Relaxed structures: Fd-3m YRh2(100) on P63/mmc Zr(10-10)

3 cells of YRh2(100) on 5 of Zr(10-10), with [011] along [0001]; the film is strained by +1.9% and −2.8% in the plane and +0.8% along its normal. The learned potential PET-MAD placed the film on the substrate, for up to three pairs of terminations. DFT then relaxed up to 6 Å on each side of the interface, with the rest of the substrate held and the rest of the film rigid, and the same atoms of each slab alone.

The interface (42 Rh, 21 Y and 50 Zr atoms), relaxed in r2SCAN+rVV10:
113
Lattice="0 5.1401 0 -16.1816 0 0 0 0 40.32" pbc="T T F"
Zr -12.961 3.857 7.405
Zr -9.725 3.857 7.405
Zr -6.489 3.857 7.405
Zr -3.252 3.857 7.405
Zr -0.016 3.857 7.405
Zr -14.577 1.286 8.29
Zr -11.341 1.286 8.29
Zr -8.104 1.286 8.29
Zr -4.868 1.286 8.29
Zr -1.632 1.286 8.29
Zr -14.571 3.86 10.091
Zr -11.335 3.86 10.091
Zr -8.098 3.86 10.091
Zr -4.862 3.86 10.091
Zr -1.626 3.86 10.091
Zr -12.952 1.29 11
Zr -9.716 1.29 11
Zr -6.48 1.29 11
Zr -3.243 1.29 11
Zr -0.007 1.29 11
Zr -12.945 3.855 12.857
Zr -9.709 3.855 12.857
Zr -6.473 3.855 12.857
Zr -3.236 3.855 12.857
Zr 0 3.855 12.857
Zr -14.563 1.285 13.791
Zr -11.327 1.285 13.791
Zr -8.091 1.285 13.791
Zr -4.854 1.285 13.791
Zr -1.618 1.285 13.791
Zr -1.617 3.854 15.574
Zr -14.523 3.856 15.692
Zr -11.309 3.855 15.655
Zr -8.107 3.856 15.656
Zr -4.886 3.856 15.708
Zr -12.857 1.285 16.65
Zr -3.142 1.281 16.581
Zr -0.095 1.284 16.581
Zr -9.717 1.285 16.712
Zr -6.578 1.286 16.651
Zr -3.134 3.848 18.381
Zr -12.828 3.854 18.387
Zr -6.55 3.854 18.39
Zr -0.017 3.852 18.362
Zr -9.691 3.854 18.683
Zr -14.746 1.278 18.997
Zr -4.659 1.274 18.978
Zr -1.612 1.283 20.032
Zr -12.164 1.285 20.178
Zr -7.243 1.285 20.174
Rh -13.795 3.857 20.736
Rh -11.113 3.857 20.795
Rh -8.313 3.858 20.805
Rh -5.636 3.855 20.752
Rh -0.289 3.856 20.837
Rh -2.979 3.862 20.867
Y -9.705 1.287 21.909
Y -15.093 1.288 21.96
Y -4.327 1.289 21.957
Rh -12.431 0.009 22.706
Rh -6.99 0.009 22.71
Rh -1.615 0.024 22.692
Rh -12.432 2.563 22.705
Rh -6.995 2.562 22.707
Rh -1.619 2.55 22.689
Y -9.715 3.857 23.727
Y -15.111 3.857 23.76
Y -4.312 3.858 23.761
Rh -13.736 1.287 24.644
Rh -11.067 1.288 24.622
Rh -8.356 1.286 24.625
Rh -5.687 1.289 24.644
Rh -2.945 1.287 24.64
Rh -0.296 1.289 24.643
Y -12.404 3.858 25.555
Y -7.021 3.858 25.555
Y -1.621 3.858 25.57
Rh -15.108 0.002 26.502
Rh -9.714 0.002 26.502
Rh -4.32 0.002 26.502
Rh -15.103 2.571 26.504
Rh -9.709 2.571 26.504
Rh -4.315 2.571 26.504
Y -12.408 1.288 27.467
Y -7.014 1.288 27.467
Y -1.62 1.288 27.467
Rh -13.746 3.859 28.401
Rh -11.07 3.859 28.401
Rh -8.352 3.859 28.401
Rh -5.676 3.859 28.401
Rh -2.959 3.859 28.401
Rh -0.282 3.859 28.401
Y -15.105 1.288 29.257
Y -9.711 1.288 29.257
Y -4.317 1.288 29.257
Rh -12.405 0.001 30.327
Rh -7.012 0.001 30.327
Rh -1.618 0.001 30.327
Rh -12.407 2.555 30.312
Rh -7.013 2.555 30.312
Rh -1.619 2.555 30.312
Y -15.105 3.858 31.073
Y -9.711 3.858 31.073
Y -4.317 3.858 31.073
Rh -13.839 1.285 32.114
Rh -10.975 1.288 32.113
Rh -8.445 1.285 32.114
Rh -5.581 1.288 32.113
Rh -3.051 1.285 32.114
Rh -0.187 1.288 32.113
Y -12.409 3.848 32.918
Y -7.015 3.848 32.918
Y -1.621 3.848 32.918

The strained slab of Fd-3m YRh2(100) alone (42 Rh and 21 Y atoms), relaxed in r2SCAN+rVV10:
63
Lattice="0 5.1401 0 -16.1816 0 0 0 0 25.6" pbc="T T F"
Rh -13.772 3.857 6.86
Rh -11.038 3.856 6.861
Rh -8.378 3.857 6.86
Rh -5.644 3.856 6.861
Rh -2.984 3.857 6.86
Rh -0.25 3.856 6.861
Y -15.104 1.286 7.396
Y -9.71 1.286 7.396
Y -4.316 1.286 7.396
Rh -12.406 0.021 8.617
Rh -7.012 0.021 8.617
Rh -1.618 0.021 8.617
Rh -12.407 2.551 8.616
Rh -7.013 2.551 8.616
Rh -1.619 2.551 8.616
Y -15.103 3.856 9.43
Y -9.709 3.856 9.43
Y -4.315 3.856 9.43
Rh -13.804 1.286 10.415
Rh -11.008 1.287 10.415
Rh -8.41 1.286 10.415
Rh -5.614 1.287 10.415
Rh -3.016 1.286 10.415
Rh -0.221 1.287 10.415
Y -12.406 3.856 11.304
Y -7.012 3.856 11.304
Y -1.619 3.856 11.304
Rh -15.106 0 12.325
Rh -9.712 0 12.325
Rh -4.318 0 12.325
Rh -15.101 2.57 12.327
Rh -9.707 2.57 12.327
Rh -4.313 2.57 12.327
Y -12.405 1.286 13.29
Y -7.012 1.286 13.29
Y -1.618 1.286 13.29
Rh -13.744 3.858 14.223
Rh -11.068 3.858 14.223
Rh -8.35 3.858 14.223
Rh -5.674 3.858 14.223
Rh -2.957 3.858 14.223
Rh -0.28 3.858 14.223
Y -15.103 1.287 15.08
Y -9.709 1.287 15.08
Y -4.315 1.287 15.08
Rh -12.405 2.554 16.135
Rh -7.011 2.554 16.135
Rh -1.617 2.554 16.135
Rh -12.403 5.139 16.15
Rh -7.01 5.139 16.15
Rh -1.616 5.139 16.15
Y -15.103 3.857 16.895
Y -9.709 3.857 16.895
Y -4.315 3.857 16.895
Rh -13.837 1.284 17.937
Rh -10.973 1.286 17.936
Rh -8.443 1.284 17.937
Rh -5.579 1.286 17.936
Rh -3.049 1.284 17.937
Rh -0.185 1.286 17.936
Y -12.407 3.847 18.741
Y -7.013 3.847 18.741
Y -1.619 3.847 18.741

The interface (42 Rh, 21 Y and 50 Zr atoms), relaxed in r2SCAN+rVV10:
113
Lattice="0 5.1401 0 -16.1816 0 0 0 0 40.32" pbc="T T F"
Zr -12.961 3.857 7.277
Zr -9.725 3.857 7.277
Zr -6.489 3.857 7.277
Zr -3.252 3.857 7.277
Zr -0.016 3.857 7.277
Zr -14.577 1.286 8.162
Zr -11.341 1.286 8.162
Zr -8.104 1.286 8.162
Zr -4.868 1.286 8.162
Zr -1.632 1.286 8.162
Zr -14.571 3.86 9.962
Zr -11.335 3.86 9.962
Zr -8.098 3.86 9.962
Zr -4.862 3.86 9.962
Zr -1.626 3.86 9.962
Zr -12.952 1.29 10.871
Zr -9.716 1.29 10.871
Zr -6.48 1.29 10.871
Zr -3.243 1.29 10.871
Zr -0.007 1.29 10.871
Zr -12.945 3.855 12.729
Zr -9.709 3.855 12.729
Zr -6.473 3.855 12.729
Zr -3.236 3.855 12.729
Zr 0 3.855 12.729
Zr -14.563 1.285 13.663
Zr -11.327 1.285 13.663
Zr -8.091 1.285 13.663
Zr -4.854 1.285 13.663
Zr -1.618 1.285 13.663
Zr -14.56 3.837 15.463
Zr -11.325 3.82 15.487
Zr -8.09 3.836 15.464
Zr -4.828 3.865 15.512
Zr -1.64 3.865 15.512
Zr -12.933 1.215 16.546
Zr -9.718 1.213 16.546
Zr -6.469 1.309 16.523
Zr 0.001 1.311 16.521
Zr -3.234 1.3 16.656
Zr -12.923 3.727 18.189
Zr -9.726 3.723 18.19
Zr -16.088 3.918 18.19
Zr -6.56 3.914 18.192
Zr -3.234 3.873 18.243
Zr -14.58 1.43 19.433
Zr -8.066 1.427 19.433
Zr -4.907 1.289 19.606
Zr -1.558 1.289 19.603
Zr -11.323 0.825 19.766
Rh -11.322 3.363 20.282
Rh -5.78 3.799 20.48
Rh -0.685 3.796 20.48
Y -14.048 4.059 21.328
Y -8.598 4.055 21.329
Y -3.232 3.989 21.434
Rh -15.41 1.516 21.963
Rh -12.675 1.513 22.03
Rh -9.973 1.514 22.033
Rh -7.234 1.51 21.958
Rh -4.638 1.475 22.212
Rh -1.827 1.473 22.205
Y -11.323 4.144 23.12
Y -5.945 4.095 23.231
Y -0.521 4.098 23.23
Rh -14.029 0.232 23.955
Rh -8.616 0.228 23.953
Rh -3.229 0.196 24.036
Rh -14.049 2.783 23.972
Rh -8.588 2.78 23.973
Rh -3.226 2.766 24.058
Y -11.318 1.541 24.986
Y -5.933 1.507 25.059
Y -0.521 1.51 25.057
Rh -15.346 4.076 25.899
Rh -12.676 4.082 25.87
Rh -9.963 4.078 25.861
Rh -7.293 4.077 25.908
Rh -4.563 4.07 25.929
Rh -1.895 4.074 25.938
Y -14.01 1.509 26.817
Y -8.617 1.509 26.817
Y -3.223 1.509 26.817
Rh -11.311 0.222 27.781
Rh -5.917 0.222 27.781
Rh -0.523 0.222 27.781
Rh -11.316 2.793 27.779
Rh -5.922 2.793 27.779
Rh -0.528 2.793 27.779
Y -14.062 4.08 28.756
Y -8.668 4.08 28.756
Y -3.274 4.08 28.756
Rh -15.375 1.511 29.713
Rh -12.659 1.509 29.688
Rh -9.982 1.511 29.713
Rh -7.265 1.509 29.688
Rh -4.588 1.511 29.713
Rh -1.871 1.509 29.688
Y -11.407 4.078 30.532
Y -6.013 4.078 30.532
Y -0.619 4.078 30.532
Rh -14.044 0.198 31.512
Rh -8.65 0.198 31.512
Rh -3.257 0.198 31.512
Rh -14.038 2.8 31.527
Rh -8.644 2.8 31.527
Rh -3.251 2.8 31.527
Y -11.388 1.507 32.515
Y -5.994 1.507 32.515
Y -0.6 1.507 32.515
Rh -15.762 4.069 33.029
Rh -10.368 4.069 33.029
Rh -4.974 4.069 33.029

The strained slab of Fd-3m YRh2(100) alone (42 Rh and 21 Y atoms), relaxed in r2SCAN+rVV10:
63
Lattice="0 5.1401 0 -16.1816 0 0 0 0 25.6" pbc="T T F"
Rh -11.316 3.178 6.618
Rh -5.918 3.179 6.617
Rh -0.524 3.178 6.618
Y -14.014 4.112 7.144
Y -8.62 4.113 7.144
Y -3.226 4.113 7.144
Rh -15.398 1.5 8.157
Rh -12.633 1.5 8.15
Rh -10.004 1.502 8.158
Rh -7.239 1.502 8.15
Rh -4.61 1.501 8.158
Rh -1.845 1.502 8.151
Y -11.318 4.136 9.047
Y -5.924 4.136 9.047
Y -0.53 4.136 9.047
Rh -14.009 0.167 9.96
Rh -8.616 0.161 9.953
Rh -3.222 0.16 9.953
Rh -14.013 2.761 9.953
Rh -8.618 2.755 9.959
Rh -3.225 2.754 9.96
Y -11.315 1.506 10.928
Y -5.921 1.506 10.928
Y -0.527 1.506 10.928
Rh -15.362 4.033 11.86
Rh -12.67 4.034 11.873
Rh -9.968 4.034 11.86
Rh -7.277 4.036 11.873
Rh -4.574 4.034 11.86
Rh -1.882 4.036 11.873
Y -14.008 1.468 12.775
Y -8.614 1.468 12.775
Y -3.221 1.468 12.775
Rh -11.309 0.181 13.738
Rh -5.915 0.181 13.738
Rh -0.521 0.181 13.738
Rh -11.314 2.752 13.737
Rh -5.92 2.752 13.737
Rh -0.526 2.752 13.737
Y -14.06 4.039 14.714
Y -8.666 4.039 14.714
Y -3.272 4.039 14.714
Rh -12.657 1.468 15.646
Rh -7.263 1.468 15.646
Rh -1.869 1.468 15.646
Rh -15.373 1.47 15.671
Rh -9.979 1.47 15.671
Rh -4.585 1.47 15.671
Y -11.405 4.037 16.489
Y -6.011 4.037 16.489
Y -0.617 4.037 16.489
Rh -14.042 0.158 17.47
Rh -8.648 0.158 17.47
Rh -3.255 0.158 17.47
Rh -14.036 2.76 17.484
Rh -8.642 2.76 17.484
Rh -3.248 2.76 17.484
Y -11.386 1.466 18.472
Y -5.992 1.466 18.472
Y -0.598 1.466 18.472
Rh -15.76 4.029 18.986
Rh -10.366 4.029 18.986
Rh -4.972 4.029 18.986

The interface (42 Rh, 21 Y and 50 Zr atoms), relaxed in r2SCAN+rVV10:
113
Lattice="0 5.1401 0 -16.1816 0 0 0 0 40.32" pbc="T T F"
Zr -12.961 3.857 7.344
Zr -9.725 3.857 7.344
Zr -6.489 3.857 7.344
Zr -3.252 3.857 7.344
Zr -0.016 3.857 7.344
Zr -14.577 1.286 8.229
Zr -11.341 1.286 8.229
Zr -8.104 1.286 8.229
Zr -4.868 1.286 8.229
Zr -1.632 1.286 8.229
Zr -14.571 3.86 10.029
Zr -11.335 3.86 10.029
Zr -8.098 3.86 10.029
Zr -4.862 3.86 10.029
Zr -1.626 3.86 10.029
Zr -12.952 1.29 10.939
Zr -9.716 1.29 10.939
Zr -6.48 1.29 10.939
Zr -3.243 1.29 10.939
Zr -0.007 1.29 10.939
Zr -12.945 3.855 12.796
Zr -9.709 3.855 12.796
Zr -6.473 3.855 12.796
Zr -3.236 3.855 12.796
Zr 0 3.855 12.796
Zr -14.563 1.285 13.73
Zr -11.327 1.285 13.73
Zr -8.091 1.285 13.73
Zr -4.854 1.285 13.73
Zr -1.618 1.285 13.73
Zr -11.34 3.856 15.521
Zr -1.607 3.856 15.531
Zr -14.569 3.856 15.635
Zr -8.046 3.856 15.595
Zr -4.901 3.856 15.591
Zr -9.74 1.286 16.494
Zr -3.218 1.286 16.496
Zr -12.884 1.285 16.599
Zr -0.062 1.285 16.609
Zr -6.471 1.285 16.651
Zr -9.716 3.856 18.107
Zr -3.234 3.856 18.11
Zr -12.895 3.854 18.346
Zr -0.048 3.854 18.38
Zr -6.473 3.854 18.543
Zr -14.563 1.285 19.312
Zr -8.134 1.284 19.324
Zr -4.821 1.285 19.351
Zr -11.344 1.283 19.604
Zr -1.603 1.284 19.581
Y -9.253 3.855 21.058
Y -3.608 3.856 21.059
Y -14.501 3.856 21.216
Rh -15.876 1.29 21.747
Rh -13.16 1.29 21.768
Rh -7.719 1.289 21.814
Rh -5.122 1.291 21.851
Rh -10.488 1.291 21.951
Rh -2.349 1.288 21.966
Y -6.427 3.861 22.788
Y -11.813 3.862 22.913
Y -1.027 3.861 22.901
Rh -14.521 0.01 23.728
Rh -9.055 0.002 23.733
Rh -3.787 0 23.742
Rh -14.521 2.567 23.731
Rh -9.051 2.577 23.735
Rh -3.783 2.579 23.743
Y -11.827 1.291 24.764
Y -6.425 1.291 24.762
Y -1.019 1.29 24.766
Rh -15.86 3.86 25.63
Rh -13.169 3.862 25.624
Rh -10.446 3.86 25.624
Rh -7.772 3.862 25.649
Rh -2.398 3.862 25.63
Rh -5.071 3.86 25.652
Y -14.514 1.291 26.553
Y -9.12 1.291 26.553
Y -3.726 1.291 26.553
Rh -11.815 0.004 27.517
Rh -6.421 0.004 27.517
Rh -1.027 0.004 27.517
Rh -11.82 2.575 27.515
Rh -6.426 2.575 27.515
Rh -1.032 2.575 27.515
Y -14.511 3.861 28.52
Y -9.117 3.861 28.52
Y -3.724 3.861 28.52
Rh -15.889 1.293 29.413
Rh -13.126 1.29 29.419
Rh -10.495 1.293 29.413
Rh -7.732 1.29 29.419
Rh -5.101 1.293 29.413
Rh -2.339 1.29 29.419
Y -11.814 3.861 30.363
Y -6.42 3.861 30.363
Y -1.026 3.861 30.363
Rh -14.516 0.026 31.254
Rh -9.122 0.026 31.254
Rh -3.728 0.026 31.254
Rh -14.51 2.546 31.264
Rh -9.116 2.546 31.264
Rh -3.722 2.546 31.264
Y -11.812 1.292 32.402
Y -6.418 1.292 32.402
Y -1.024 1.292 32.402
Rh -15.896 3.859 32.984
Rh -13.113 3.862 32.978
Rh -10.502 3.859 32.984
Rh -7.719 3.862 32.978
Rh -5.109 3.859 32.984
Rh -2.325 3.862 32.978

The strained slab of Fd-3m YRh2(100) alone (42 Rh and 21 Y atoms), relaxed in r2SCAN+rVV10:
63
Lattice="0 5.1401 0 -16.1816 0 0 0 0 25.6" pbc="T T F"
Y -14.52 3.8 6.827
Y -9.132 3.801 6.828
Y -3.728 3.778 6.828
Rh -15.94 1.298 7.676
Rh -13.102 1.295 7.676
Rh -10.548 1.295 7.676
Rh -7.707 1.293 7.676
Rh -5.155 1.293 7.676
Rh -2.312 1.291 7.676
Y -11.827 3.867 8.696
Y -6.43 3.866 8.687
Y -1.032 3.865 8.695
Rh -14.523 0.006 9.465
Rh -9.129 0.011 9.469
Rh -3.735 0.006 9.466
Rh -14.519 2.566 9.483
Rh -9.126 2.572 9.479
Rh -3.732 2.568 9.481
Y -11.823 1.295 10.512
Y -6.431 1.294 10.51
Y -1.039 1.294 10.512
Rh -15.866 3.863 11.391
Rh -13.178 3.866 11.391
Rh -10.472 3.863 11.39
Rh -7.784 3.865 11.389
Rh -5.079 3.862 11.389
Rh -2.39 3.865 11.39
Y -14.521 1.294 12.313
Y -9.128 1.294 12.313
Y -3.734 1.294 12.313
Rh -11.822 0.006 13.276
Rh -6.428 0.006 13.276
Rh -1.034 0.006 13.276
Rh -11.827 2.577 13.275
Rh -6.433 2.577 13.275
Rh -1.04 2.577 13.275
Y -14.519 3.864 14.279
Y -9.125 3.864 14.279
Y -3.731 3.864 14.279
Rh -15.897 1.295 15.172
Rh -13.134 1.293 15.179
Rh -10.503 1.295 15.172
Rh -7.74 1.293 15.179
Rh -5.109 1.295 15.172
Rh -2.346 1.293 15.179
Y -11.821 3.864 16.123
Y -6.428 3.864 16.123
Y -1.034 3.864 16.123
Rh -14.523 0.029 17.014
Rh -9.129 0.029 17.014
Rh -3.735 0.029 17.014
Rh -14.517 2.548 17.023
Rh -9.123 2.548 17.023
Rh -3.729 2.548 17.023
Y -11.819 1.294 18.162
Y -6.426 1.294 18.162
Y -1.032 1.294 18.162
Rh -15.904 3.861 18.744
Rh -13.12 3.864 18.738
Rh -10.51 3.861 18.744
Rh -7.726 3.864 18.738
Rh -5.116 3.861 18.744
Rh -2.333 3.864 18.738
